Relaxed structures from a DFT study of one Pd atom on free-standing monolayer 1H-MoS2 with three empty S columns about one ring

They can include metastable forms and reference structures, such as a clean host or a free molecule. Learned potentials proposed many of the starting structures, and made any amorphous part.

A slab (Mo27PdS48), relaxed in r2SCAN+rVV10:
76
Lattice="14.2758 8.2421 0 -14.2758 8.2421 0 0 0 17" pbc="T T F"
S 0.052 3.435 6.831
S -3.151 3.574 6.92
S 3.151 3.613 6.88
S 6.351 3.668 6.913
S -1.591 6.319 6.919
S -4.801 6.391 6.926
S 1.587 6.387 6.897
S 4.775 6.418 6.909
S 8.011 6.444 6.924
S -3.184 9.13 6.911
S -0.013 9.134 6.914
S -9.686 9.182 6.927
S -6.394 9.158 6.92
S 3.149 9.182 6.918
S 6.339 9.186 6.925
S 9.595 9.168 6.924
S -4.727 11.917 6.909
S -1.548 11.938 6.899
S 7.889 11.921 6.937
S 1.489 11.994 6.923
S 4.652 11.976 6.949
S -2.912 14.74 6.856
S 2.83 14.815 6.921
S -8.068 6.456 6.951
Mo 0.351 1.708 8.35
Mo 1.586 4.526 8.428
Mo -3.11 12.853 8.445
Mo -1.269 15.343 8.41
Mo 2.972 1.855 8.456
Mo -1.558 4.441 8.457
Mo -4.762 4.556 8.473
Mo 4.761 4.576 8.457
Mo -6.41 7.331 8.476
Mo -3.184 7.284 8.464
Mo -0.004 7.278 8.456
Mo 3.167 7.323 8.46
Mo 6.372 7.341 8.465
Mo -9.71 7.391 8.491
Mo 9.652 7.359 8.464
Mo 11.168 10.029 8.481
Mo -7.992 10.083 8.468
Mo -4.769 10.07 8.463
Mo -1.592 10.057 8.461
Mo 1.546 10.092 8.47
Mo 4.722 10.107 8.477
Mo 7.943 10.076 8.474
Mo -6.311 12.833 8.46
Mo -0.066 12.927 8.471
Mo 3.017 12.918 8.493
Mo 6.268 12.855 8.483
Mo 1.26 15.571 8.49
S 0.071 3.366 9.981
S -3.127 3.574 10.02
S 3.129 3.623 10.014
S 6.351 3.674 10.009
S -1.579 6.313 9.998
S -4.791 6.394 10.018
S 1.582 6.358 10.001
S 4.771 6.411 10.011
S 8.014 6.437 10
S -8.054 6.458 10.018
S -3.182 9.133 10.014
S -0.017 9.124 10.011
S -9.687 9.205 10.014
S -6.389 9.169 10.018
S 3.142 9.167 10.02
S 6.341 9.176 10.02
S 9.607 9.154 10.02
S -4.717 11.927 10.003
S -1.566 11.939 10.018
S 7.899 11.916 10.02
S 1.474 11.98 10.032
S 4.657 11.964 10.021
S -2.883 14.735 10.01
S 2.836 14.813 10.058
Pd -1.224 0.742 10.169

A slab (Mo27PdS48), relaxed in r2SCAN+rVV10:
76
Lattice="14.2758 8.2421 0 -14.2758 8.2421 0 0 0 17" pbc="T T F"
S 11.265 6.577 6.83
S 0.021 3.295 6.916
S -3.119 3.514 6.923
S 3.135 3.544 6.918
S -6.362 3.675 6.91
S 6.362 3.673 6.91
S -1.567 6.279 6.947
S 1.568 6.292 6.945
S -7.968 6.44 6.906
S -4.744 6.377 6.916
S 4.74 6.387 6.914
S 7.942 6.432 6.893
S -11.322 6.601 6.855
S -3.144 9.14 6.923
S -0.003 9.123 6.934
S 3.142 9.148 6.922
S -9.576 9.184 6.897
S -6.325 9.17 6.908
S 6.321 9.178 6.905
S 9.564 9.173 6.877
S -4.687 11.956 6.916
S -1.529 11.978 6.918
S 1.529 11.977 6.922
S 4.679 11.967 6.921
Mo -9.587 7.373 8.442
Mo 9.555 7.361 8.425
Mo -12.664 7.721 8.411
Mo 12.613 7.695 8.35
Mo 0.149 1.563 8.487
Mo -1.556 4.39 8.487
Mo 1.571 4.406 8.489
Mo -4.746 4.53 8.464
Mo 4.753 4.545 8.467
Mo -7.968 4.61 8.456
Mo 7.965 4.608 8.452
Mo -6.347 7.328 8.459
Mo -3.154 7.277 8.472
Mo -0.001 7.252 8.479
Mo 3.153 7.287 8.473
Mo 6.341 7.332 8.456
Mo 11.177 9.899 8.453
Mo -11.174 9.975 8.468
Mo -7.924 10.086 8.458
Mo -4.727 10.093 8.461
Mo -1.574 10.091 8.47
Mo 1.569 10.091 8.47
Mo 4.723 10.099 8.461
Mo 7.924 10.086 8.453
Mo -3.078 12.922 8.455
Mo -0.003 12.907 8.479
Mo 3.067 12.93 8.463
S -3.138 3.503 10.01
S 3.154 3.54 10.029
S -1.576 6.289 10.014
S 1.577 6.303 10.017
S -7.981 6.444 10
S -4.756 6.376 10.014
S 4.757 6.389 10.016
S 7.969 6.442 9.997
S -11.328 6.628 10.009
S 11.312 6.627 9.979
S -3.152 9.147 10.014
S -0.003 9.133 10.017
S -9.567 9.168 10.013
S -6.329 9.171 10.01
S 3.15 9.154 10.017
S 6.33 9.177 10.008
S 9.566 9.151 10.01
S -7.903 11.916 10.007
S 7.909 11.914 10.005
S -4.688 11.968 9.995
S -1.541 11.997 10.018
S 1.535 11.992 10.018
S 4.685 11.972 9.997
S 0.02 3.302 10.055
Pd -0.038 15.059 10.17

A slab (Mo27PdS48), relaxed in r2SCAN+rVV10:
76
Lattice="14.2758 8.2421 0 -14.2758 8.2421 0 0 0 17" pbc="T T F"
S 0.069 3.404 6.843
S -2.918 14.719 6.84
S -3.135 3.576 6.93
S 3.172 3.613 6.893
S -6.373 3.679 6.944
S -1.571 6.311 6.927
S -4.784 6.388 6.932
S 1.601 6.377 6.907
S 4.789 6.423 6.915
S 8.023 6.446 6.927
S -11.415 6.592 6.919
S -3.168 9.124 6.915
S 0.004 9.134 6.918
S -9.654 9.187 6.93
S -6.376 9.155 6.924
S 3.158 9.187 6.924
S 6.35 9.191 6.931
S 9.612 9.169 6.929
S -7.909 11.913 6.918
S -4.724 11.907 6.906
S -1.544 11.93 6.89
S 1.491 12.012 6.93
S -8.048 6.457 6.956
S 4.659 11.984 6.956
Mo 0.377 1.678 8.379
Mo 1.6 4.512 8.44
Mo -3.11 12.84 8.438
Mo -1.269 15.316 8.372
Mo -3.096 1.787 8.489
Mo 3.024 1.849 8.468
Mo -1.538 4.434 8.467
Mo -7.995 4.615 8.489
Mo -4.748 4.555 8.48
Mo 4.779 4.582 8.464
Mo -6.392 7.33 8.482
Mo -3.167 7.28 8.47
Mo 0.012 7.277 8.463
Mo 3.18 7.325 8.466
Mo 6.387 7.344 8.47
Mo -9.687 7.398 8.497
Mo 9.666 7.356 8.466
Mo -12.931 7.482 8.477
Mo -7.969 10.085 8.475
Mo -4.754 10.066 8.466
Mo -1.579 10.054 8.464
Mo 1.556 10.101 8.474
Mo 4.731 10.113 8.482
Mo 7.957 10.076 8.48
Mo -6.296 12.834 8.462
Mo -0.095 12.944 8.467
Mo 3.024 12.934 8.496
S 0.089 3.356 9.999
S -3.113 3.575 10.026
S 3.156 3.626 10.021
S -6.364 3.674 10.027
S 6.37 3.679 10.015
S -1.561 6.31 10.005
S -4.774 6.392 10.025
S 1.597 6.354 10.007
S 4.786 6.418 10.018
S 8.03 6.439 10.004
S -8.037 6.459 10.024
S -3.165 9.13 10.018
S -0.001 9.128 10.015
S 9.623 9.15 10.026
S -9.652 9.207 10.029
S -6.368 9.168 10.025
S 3.151 9.174 10.025
S 6.352 9.18 10.025
S -4.705 11.923 10.007
S -1.564 11.939 10.021
S 1.474 12 10.027
S 4.663 11.973 10.024
S -2.862 14.728 9.996
S -11.425 6.598 10.056
Pd 13.052 8.943 10.16

A slab (Mo27PdS48), relaxed in r2SCAN+rVV10:
76
Lattice="14.2758 8.2421 0 -14.2758 8.2421 0 0 0 17" pbc="T T F"
S -11.294 6.6 6.841
S 11.29 6.599 6.84
S 0 3.304 6.917
S -3.129 3.53 6.928
S 3.128 3.531 6.927
S -6.364 3.68 6.917
S 6.362 3.68 6.916
S -7.953 6.441 6.905
S -4.741 6.385 6.922
S 4.739 6.386 6.922
S 7.95 6.441 6.904
S -3.142 9.148 6.93
S -0.001 9.127 6.942
S 3.14 9.149 6.93
S -9.562 9.184 6.89
S -6.319 9.179 6.913
S 6.317 9.18 6.913
S 9.56 9.183 6.89
S -4.682 11.969 6.925
S -1.53 11.983 6.928
S 1.528 11.983 6.928
S 4.68 11.969 6.926
S -1.569 6.287 6.954
S 1.567 6.288 6.954
Mo -9.568 7.373 8.438
Mo 9.565 7.372 8.437
Mo -12.635 7.729 8.377
Mo 12.63 7.729 8.374
Mo 0.006 1.548 8.475
Mo -1.564 4.396 8.494
Mo 1.562 4.397 8.494
Mo -4.75 4.541 8.473
Mo 4.749 4.541 8.473
Mo -7.968 4.616 8.461
Mo 7.966 4.616 8.461
Mo -6.342 7.335 8.464
Mo -3.153 7.285 8.48
Mo -0.001 7.255 8.487
Mo 3.151 7.285 8.48
Mo 6.34 7.335 8.464
Mo -11.164 9.937 8.466
Mo 11.162 9.934 8.465
Mo -7.919 10.091 8.462
Mo -4.723 10.102 8.468
Mo -1.572 10.096 8.478
Mo 1.57 10.097 8.478
Mo 4.721 10.103 8.468
Mo 7.917 10.091 8.462
Mo -3.073 12.937 8.465
Mo -0.001 12.913 8.487
Mo 3.07 12.937 8.465
S -3.147 3.521 10.026
S 3.146 3.522 10.027
S -6.372 3.678 10.013
S 6.37 3.678 10.013
S -1.577 6.296 10.022
S 1.575 6.296 10.022
S -7.975 6.449 10.005
S -4.757 6.386 10.023
S 4.755 6.386 10.023
S 7.972 6.449 10.005
S -11.325 6.643 9.997
S 11.322 6.643 9.996
S -0.001 9.138 10.025
S -9.559 9.163 10.019
S -6.326 9.179 10.016
S -3.15 9.155 10.023
S 3.148 9.155 10.023
S 6.324 9.18 10.016
S 9.557 9.162 10.019
S -4.686 11.978 10.002
S -1.541 12.003 10.024
S 1.538 12.002 10.024
S 4.684 11.979 10.002
S 0 3.292 10.054
Pd -0.003 15.075 10.16
